Relaxed crystal structures

Eu3FeO6 (Cmc21), relaxed in r2SCAN+U:
{"group": "Cmc2_1", "cell": {"a": 9.02, "b": 11.369, "c": 5.515}, "sites": [["Eu", "4a", 0, 0.1056, 0], ["Eu", "8b", 0.1928, 0.3937, 0.0394], ["Fe", "4a", 0, 0.3083, 0.5761], ["O", "4a", 0, 0.2851, 0.2377], ["O", "4a", 0, 0.4588, 0.7232], ["O", "8b", 0.155, 0.2363, 0.7551], ["O", "8b", 0.1602, 0.0155, 0.2713]]}

FeAs2O4 (P42/mbc), relaxed in r2SCAN+U:
{"group": "P4_2/mbc", "cell": {"a": 8.525, "c": 5.625}, "sites": [["Fe", "4d", 0, 0.5, 0.25], ["As", "8h", 0.1888, 0.1735, 0], ["O", "8g", 0.6846, 0.1846, 0.25], ["O", "8h", 0.11, 0.6407, 0]]}

Sr6Fe4O13 (Cmmm), relaxed in r2SCAN+U:
{"group": "Cmmm", "cell": {"a": 20.219, "b": 5.483, "c": 5.479}, "sites": [["Sr", "2b", 0.5, 0, 0], ["Sr", "2d", 0, 0, 0.5], ["Sr", "4g", 0.3163, 0, 0], ["Sr", "4h", 0.1813, 0, 0.5], ["Fe", "4g", 0.0946, 0, 0], ["Fe", "4h", 0.396, 0, 0.5], ["O", "2a", 0, 0, 0], ["O", "4g", 0.1912, 0, 0], ["O", "4h", 0.3013, 0, 0.5], ["O", "16r", 0.0902, 0.2621, 0.2617]]}

Sr12Fe14O33 (I-4), relaxed in r2SCAN+U:
{"group": "I-4", "cell": {"a": 12.779, "c": 12.661}, "sites": [["Sr", "4e", 0, 0, 0.1793], ["Sr", "4f", 0, 0.5, 0.9859], ["Sr", "8g", 0.1344, 0.7549, 0.8778], ["Sr", "8g", 0.2457, 0.8887, 0.6217], ["Fe", "2b", 0, 0, 0.5], ["Fe", "2c", 0, 0.5, 0.25], ["Fe", "8g", 0.8736, 0.7492, 0.8749], ["Fe", "8g", 0.0144, 0.7672, 0.6428], ["Fe", "8g", 0.9825, 0.2687, 0.1091], ["O", "8g", 0.9307, 0.6805, 0.5629], ["O", "8g", 0.0694, 0.1929, 0.1942], ["O", "8g", 0.1476, 0.7136, 0.6832], ["O", "8g", 0.8459, 0.2224, 0.0737], ["O", "8g", 0.966, 0.8069, 0.778], ["O", "8g", 0.0364, 0.3077, 0.9755], ["O", "8g", 0.0564, 0.8918, 0.5795], ["O", "8g", 0.9419, 0.4034, 0.1574], ["O", "2a", 0, 0, 0]]}

Sr3Fe2O6 (Cc), relaxed in r2SCAN+U:
{"group": "Cc", "cell": {"a": 21.192, "b": 5.583, "c": 5.463, "beta": 90.68}, "sites": [["Sr", "4a", 0.084, 0.7645, 0.498], ["Sr", "4a", 0.2902, 0.7738, 0.4681], ["Sr", "4a", 0.919, 0.7488, 0.493], ["Fe", "4a", -0.006, 0.7489, -0.0016], ["Fe", "4a", 0.1942, 0.687, 0.9574], ["O", "4a", 0.9996, 0.0021, 0.2472], ["O", "4a", 0.0055, 0.4999, 0.249], ["O", "4a", 0.1169, 0.8079, 0.0254], ["O", "4a", 0.1929, 0.6138, 0.6195], ["O", "4a", 0.2812, 0.7867, 0.0023], ["O", "4a", 0.9003, 0.7416, -0.003]]}

Sr3Fe2O6 (R-3c), relaxed in r2SCAN+U:
{"group": "R-3c", "cell": {"a": 9.694, "c": 10.841}, "sites": [["Sr", "18e", 0.3672, 0, 0.25], ["Fe", "6a", 0, 0, 0.25], ["Fe", "6b", 0, 0, 0], ["O", "36f", 0.17, 0.0199, 0.1193]]}
